Relaxed point defects in Ru3Pt21Y8 (Fm-3m)

Each is one defect in a periodic cell, named by the atoms that it adds and removes. Nearby atoms may have rearranged, and its site needn't be the most stable one. Unless it was free, the lattice is the bulk crystal's, which may come from another functional.

One interstitial B atom (BPt42Ru6Y16), relaxed in r2SCAN with the lattice free:
65
Lattice="-8.1899 0 8.1899 0 -8.1899 8.1899 16.3798 16.3798 -16.3798" pbc="T T T"
Pt 12.287 12.284 -10.241
Pt 12.316 10.234 -8.196
Pt 10.237 12.313 -8.196
Pt 12.316 8.19 -6.151
Y 10.236 10.233 -6.152
Pt 8.193 12.313 -6.151
Pt 8.193 8.19 -6.135
Pt 8.193 6.145 -4.072
Pt 12.287 6.144 -4.101
Pt 6.148 8.19 -4.072
Pt 10.237 8.19 -4.072
Pt 8.193 10.234 -4.072
Pt 6.147 12.284 -4.101
Pt 4.098 4.095 -2.051
Pt 8.193 4.123 -2.05
Pt 4.126 8.19 -2.05
Ru 8.193 8.19 -2.096
Y 6.154 6.151 -2.044
Y 10.231 6.151 -2.044
Y 6.154 10.228 -2.044
Pt 4.069 2.044 -0.006
Pt 8.193 2.06 -0.006
Pt 2.047 4.066 -0.006
Pt 6.148 4.123 -0.006
Pt 4.126 6.145 -0.006
Ru 8.193 6.1 -0.006
Pt 2.063 8.19 -0.006
Ru 6.103 8.19 -0.006
B 8.193 8.19 -0.006
Pt 4.069 0 2.039
Y 2.041 2.038 2.033
Y 6.149 2.043 2.038
Pt 0.003 4.066 2.039
Pt 4.098 4.095 2.039
Y 2.046 6.146 2.038
Y 6.154 6.151 2.033
Ru 0.003 0 2.084
Pt 0.003 -2.045 4.061
Pt 4.098 -2.045 4.089
Pt -2.042 0 4.061
Pt 2.047 0 4.061
Pt 0.003 2.044 4.061
Pt 4.098 2.045 4.089
Pt -2.042 4.095 4.089
Pt 2.048 4.095 4.089
Pt 0.003 -4.124 6.14
Y -2.041 -2.044 6.141
Y 2.046 -2.044 6.141
Pt -4.121 0 6.14
Pt 0.003 0 6.124
Y -2.041 2.043 6.141
Y 2.046 2.043 6.141
Ru 0.003 -6.1 8.184
Pt -2.042 -4.124 8.184
Pt 0.003 -2.061 8.184
Pt -4.121 -2.045 8.184
Ru -6.097 0 8.184
Pt -2.058 0 8.184
Y -2.036 -6.152 10.223
Pt -4.092 -4.095 10.229
Y -6.149 -2.039 10.223
Y -2.041 -2.044 10.228
Pt -4.092 -6.145 12.279
Pt -6.142 -4.095 12.279
Y -6.149 -6.152 14.336
